Relaxed structures from a DFT study of TiCl4 adsorbed on Si-terminated TiSi(210) (axes b < c < a)

They can include metastable forms and reference structures, such as a clean host or a free molecule. Learned potentials proposed many of the starting structures, and made any amorphous part.

A slab (Cl4Si32Ti33), relaxed in rev-vdW-DF2 with the first 36 atoms held:
69
Lattice="10.9641 0 0 -4.5495 8.8918 0 0 0 25" pbc="T T F"
Si -0.157 1.901 6
Si 4.657 3.206 6
Si -2.432 6.347 6
Si 2.382 7.652 6
Ti 2.087 3.151 6.142
Ti 6.984 4.295 6.142
Ti -0.188 7.597 6.142
Ti 4.709 8.741 6.142
Ti 1.447 0.019 6.636
Ti 6.344 1.162 6.636
Ti -0.828 4.465 6.636
Ti 4.069 5.608 6.636
Si 3.774 1.107 6.778
Si 8.588 2.413 6.778
Si 1.499 5.553 6.778
Si 6.313 6.859 6.778
Si 8.401 0.67 8.426
Si 2.251 1.975 8.426
Si 6.126 5.116 8.426
Si -0.024 6.421 8.426
Ti -0.319 1.92 8.568
Ti 4.578 3.064 8.568
Ti -2.594 6.366 8.568
Ti 2.303 7.51 8.568
Ti 7.73 3.234 9.062
Ti 1.663 4.377 9.062
Ti 5.455 7.68 9.062
Ti -0.612 8.823 9.062
Si 6.182 1.181 9.204
Si -0.907 4.322 9.204
Si 3.907 5.627 9.204
Si -3.182 8.768 9.204
Si -0.155 0.744 10.852
Si 3.72 3.885 10.852
Si -2.43 5.19 10.852
Si 1.445 8.331 10.852
Ti 8.233 0.674 11.013
Ti 2.17 1.825 11.021
Ti 5.956 5.153 11.023
Ti -0.109 6.27 11.034
Ti 5.339 2.003 11.458
Ti -0.722 3.136 11.48
Ti 3.044 6.456 11.491
Ti -3.025 7.594 11.481
Si 7.665 3.104 11.649
Si 1.526 4.362 11.625
Si -0.762 8.795 11.61
Si 5.343 7.582 11.659
Ti -0.225 0.653 13.336
Si 6.128 3.937 13.301
Ti 1.291 8.349 13.335
Si 1.302 2.729 13.487
Ti 3.574 3.933 13.487
Ti -2.54 5.052 13.534
Si -1.002 7.177 13.495
Si 3.875 8.394 13.5
Ti 2.886 0.803 13.744
Ti 0.624 5.265 13.765
Ti 5.545 6.338 13.885
Si 5.175 1.815 14.033
Ti 7.781 1.929 13.95
Si -0.916 3.117 14.12
Si 2.862 6.341 14.14
Si -3.241 7.682 14.104
Ti 6.289 4.061 15.751
Cl -2.537 5.119 16.101
Cl 4.043 3.432 16.282
Cl 5.491 6.276 16.279
Cl 7.478 2.048 16.368

A slab (Cl4Si32Ti33), relaxed in rev-vdW-DF2 with the first 36 atoms held:
69
Lattice="10.9641 0 0 -4.5495 8.8918 0 0 0 25" pbc="T T F"
Si -0.157 1.901 6
Si 4.657 3.206 6
Si -2.432 6.347 6
Si 2.382 7.652 6
Ti 2.087 3.151 6.142
Ti 6.984 4.295 6.142
Ti -0.188 7.597 6.142
Ti 4.709 8.741 6.142
Ti 1.447 0.019 6.636
Ti 6.344 1.162 6.636
Ti -0.828 4.465 6.636
Ti 4.069 5.608 6.636
Si 3.774 1.107 6.778
Si 8.588 2.413 6.778
Si 1.499 5.553 6.778
Si 6.313 6.859 6.778
Si 8.401 0.67 8.426
Si 2.251 1.975 8.426
Si 6.126 5.116 8.426
Si -0.024 6.421 8.426
Ti -0.319 1.92 8.568
Ti 4.578 3.064 8.568
Ti -2.594 6.366 8.568
Ti 2.303 7.51 8.568
Ti 7.73 3.234 9.062
Ti 1.663 4.377 9.062
Ti 5.455 7.68 9.062
Ti -0.612 8.823 9.062
Si 6.182 1.181 9.204
Si -0.907 4.322 9.204
Si 3.907 5.627 9.204
Si -3.182 8.768 9.204
Si -0.155 0.744 10.852
Si 3.72 3.885 10.852
Si -2.43 5.19 10.852
Si 1.445 8.331 10.852
Ti 8.23 0.685 11.03
Ti 2.159 1.841 11.017
Ti 5.957 5.134 11.021
Ti -0.098 6.265 11.035
Ti 5.326 2.026 11.47
Ti -0.739 3.136 11.489
Ti 3.05 6.442 11.489
Ti -3.003 7.601 11.504
Si 7.633 3.124 11.61
Si 5.351 7.573 11.616
Si 1.517 4.354 11.673
Si -0.75 8.838 11.657
Ti -0.201 0.591 13.348
Ti 3.612 3.899 13.334
Ti -2.467 5.03 13.366
Si -0.974 7.119 13.359
Si 1.314 2.694 13.501
Si 6.195 3.921 13.494
Ti 1.282 8.34 13.525
Si 3.907 8.334 13.498
Ti 7.844 1.88 13.751
Ti 5.566 6.325 13.752
Ti 2.922 0.772 13.946
Ti 0.613 5.241 13.938
Si 5.216 1.895 14.091
Si -0.948 3.071 14.137
Si 2.995 6.228 14.112
Si -3.205 7.535 14.163
Ti -0.819 7.365 15.869
Cl 1.357 8.335 16.093
Cl 2.959 0.741 16.334
Cl 0.435 5.307 16.299
Cl -2.469 6.522 17.168

A slab (Cl4Si32Ti33), relaxed in rev-vdW-DF2 with the first 36 atoms held:
69
Lattice="10.9641 0 0 -4.5495 8.8918 0 0 0 25" pbc="T T F"
Si -0.157 1.901 6
Si 4.657 3.206 6
Si -2.432 6.347 6
Si 2.382 7.652 6
Ti 2.087 3.151 6.142
Ti 6.984 4.295 6.142
Ti -0.188 7.597 6.142
Ti 4.709 8.741 6.142
Ti 1.447 0.019 6.636
Ti 6.344 1.162 6.636
Ti -0.828 4.465 6.636
Ti 4.069 5.608 6.636
Si 3.774 1.107 6.778
Si 8.588 2.413 6.778
Si 1.499 5.553 6.778
Si 6.313 6.859 6.778
Si 8.401 0.67 8.426
Si 2.251 1.975 8.426
Si 6.126 5.116 8.426
Si -0.024 6.421 8.426
Ti -0.319 1.92 8.568
Ti 4.578 3.064 8.568
Ti -2.594 6.366 8.568
Ti 2.303 7.51 8.568
Ti 7.73 3.234 9.062
Ti 1.663 4.377 9.062
Ti 5.455 7.68 9.062
Ti -0.612 8.823 9.062
Si 6.182 1.181 9.204
Si -0.907 4.322 9.204
Si 3.907 5.627 9.204
Si -3.182 8.768 9.204
Si -0.155 0.744 10.852
Si 3.72 3.885 10.852
Si -2.43 5.19 10.852
Si 1.445 8.331 10.852
Ti 8.237 0.695 11.037
Ti 2.172 1.822 11.023
Ti 5.955 5.135 11.021
Ti -0.094 6.27 11.028
Ti -3.004 7.586 11.445
Ti 5.32 2.01 11.506
Ti -0.747 3.142 11.487
Ti 3.05 6.441 11.5
Si 7.623 3.134 11.621
Si 1.52 4.34 11.62
Si 5.361 7.566 11.673
Si -0.755 8.819 11.668
Ti 3.59 3.923 13.348
Ti -2.456 5.056 13.331
Ti 1.328 8.37 13.353
Ti -0.254 0.631 13.483
Si 1.324 2.708 13.486
Si 6.183 3.927 13.495
Si -0.893 7.144 13.469
Si 3.874 8.347 13.472
Ti 7.871 1.904 13.772
Ti 0.667 5.244 13.771
Si -3.177 7.554 13.924
Ti 2.936 0.792 13.998
Ti 5.553 6.346 13.982
Si -0.924 3.22 14.112
Si 5.264 1.851 14.171
Si 2.912 6.286 14.153
Cl 10.349 0.852 16.112
Ti -3.603 8.016 16.212
Cl 2.657 0.871 16.374
Cl 5.497 6.474 16.378
Cl -2.324 6.659 17.456

A slab (Cl4Si32Ti33), relaxed in rev-vdW-DF2 with the first 36 atoms held:
69
Lattice="10.9641 0 0 -4.5495 8.8918 0 0 0 25" pbc="T T F"
Si -0.157 1.901 6
Si 4.657 3.206 6
Si -2.432 6.347 6
Si 2.382 7.652 6
Ti 2.087 3.151 6.142
Ti 6.984 4.295 6.142
Ti -0.188 7.597 6.142
Ti 4.709 8.741 6.142
Ti 1.447 0.019 6.636
Ti 6.344 1.162 6.636
Ti -0.828 4.465 6.636
Ti 4.069 5.608 6.636
Si 3.774 1.107 6.778
Si 8.588 2.413 6.778
Si 1.499 5.553 6.778
Si 6.313 6.859 6.778
Si 8.401 0.67 8.426
Si 2.251 1.975 8.426
Si 6.126 5.116 8.426
Si -0.024 6.421 8.426
Ti -0.319 1.92 8.568
Ti 4.578 3.064 8.568
Ti -2.594 6.366 8.568
Ti 2.303 7.51 8.568
Ti 7.73 3.234 9.062
Ti 1.663 4.377 9.062
Ti 5.455 7.68 9.062
Ti -0.612 8.823 9.062
Si 6.182 1.181 9.204
Si -0.907 4.322 9.204
Si 3.907 5.627 9.204
Si -3.182 8.768 9.204
Si -0.155 0.744 10.852
Si 3.72 3.885 10.852
Si -2.43 5.19 10.852
Si 1.445 8.331 10.852
Ti 8.238 0.678 11.028
Ti 2.179 1.823 11.014
Ti 5.952 5.14 11.041
Ti -0.103 6.276 11.03
Ti 5.333 2.005 11.493
Ti -0.736 3.15 11.486
Ti 3.053 6.465 11.495
Ti -3.018 7.587 11.501
Si 1.528 4.369 11.611
Si -0.759 8.799 11.625
Si 7.649 3.111 11.656
Si 5.36 7.571 11.685
Ti -2.496 5.084 13.346
Ti 1.313 8.329 13.332
Ti -0.215 0.642 13.357
Si 1.261 2.717 13.386
Si 6.132 3.916 13.386
Ti 3.548 3.903 13.463
Si -0.983 7.174 13.508
Si 3.902 8.4 13.525
Ti 2.892 0.819 13.777
Ti 0.649 5.278 13.762
Ti 7.847 1.968 13.964
Ti 5.585 6.307 13.969
Si 5.222 1.782 14.092
Si 2.908 6.35 14.14
Si -0.897 3.206 14.156
Si -3.209 7.654 14.167
Cl 3.205 3.486 15.923
Ti 5.599 3.522 16.036
Cl 7.688 2.3 16.339
Cl 5.732 5.86 16.346
Cl 5.311 3.099 18.239

A slab (Cl4Si32Ti33), relaxed in rev-vdW-DF2 with the first 36 atoms held:
69
Lattice="10.9641 0 0 -4.5495 8.8918 0 0 0 25" pbc="T T F"
Si -0.157 1.901 6
Si 4.657 3.206 6
Si -2.432 6.347 6
Si 2.382 7.652 6
Ti 2.087 3.151 6.142
Ti 6.984 4.295 6.142
Ti -0.188 7.597 6.142
Ti 4.709 8.741 6.142
Ti 1.447 0.019 6.636
Ti 6.344 1.162 6.636
Ti -0.828 4.465 6.636
Ti 4.069 5.608 6.636
Si 3.774 1.107 6.778
Si 8.588 2.413 6.778
Si 1.499 5.553 6.778
Si 6.313 6.859 6.778
Si 8.401 0.67 8.426
Si 2.251 1.975 8.426
Si 6.126 5.116 8.426
Si -0.024 6.421 8.426
Ti -0.319 1.92 8.568
Ti 4.578 3.064 8.568
Ti -2.594 6.366 8.568
Ti 2.303 7.51 8.568
Ti 7.73 3.234 9.062
Ti 1.663 4.377 9.062
Ti 5.455 7.68 9.062
Ti -0.612 8.823 9.062
Si 6.182 1.181 9.204
Si -0.907 4.322 9.204
Si 3.907 5.627 9.204
Si -3.182 8.768 9.204
Si -0.155 0.744 10.852
Si 3.72 3.885 10.852
Si -2.43 5.19 10.852
Si 1.445 8.331 10.852
Ti 8.238 0.679 11.025
Ti 2.18 1.821 11.014
Ti 5.953 5.146 11.034
Ti -0.1 6.27 11.029
Ti 5.333 2.01 11.479
Ti -0.731 3.149 11.484
Ti 3.053 6.474 11.491
Ti -3.018 7.583 11.501
Si 1.533 4.367 11.619
Si -0.758 8.791 11.619
Si 7.652 3.11 11.662
Si 5.362 7.573 11.691
Ti -2.498 5.077 13.346
Ti 1.31 8.324 13.329
Ti -0.202 0.639 13.358
Si 1.278 2.706 13.398
Si 6.111 3.92 13.361
Ti 3.537 3.914 13.484
Si -0.977 7.158 13.508
Si 3.904 8.438 13.526
Ti 2.88 0.788 13.762
Ti 0.67 5.271 13.782
Ti 7.822 2.019 14.017
Ti 5.585 6.316 13.991
Si 5.202 1.766 14.051
Si -0.882 3.198 14.145
Si 2.926 6.388 14.126
Si -3.204 7.641 14.171
Ti 5.45 3.36 15.963
Cl 3.084 3.838 15.97
Cl 7.779 2.742 16.344
Cl 5.788 5.72 16.353
Cl 4.939 1.741 17.452
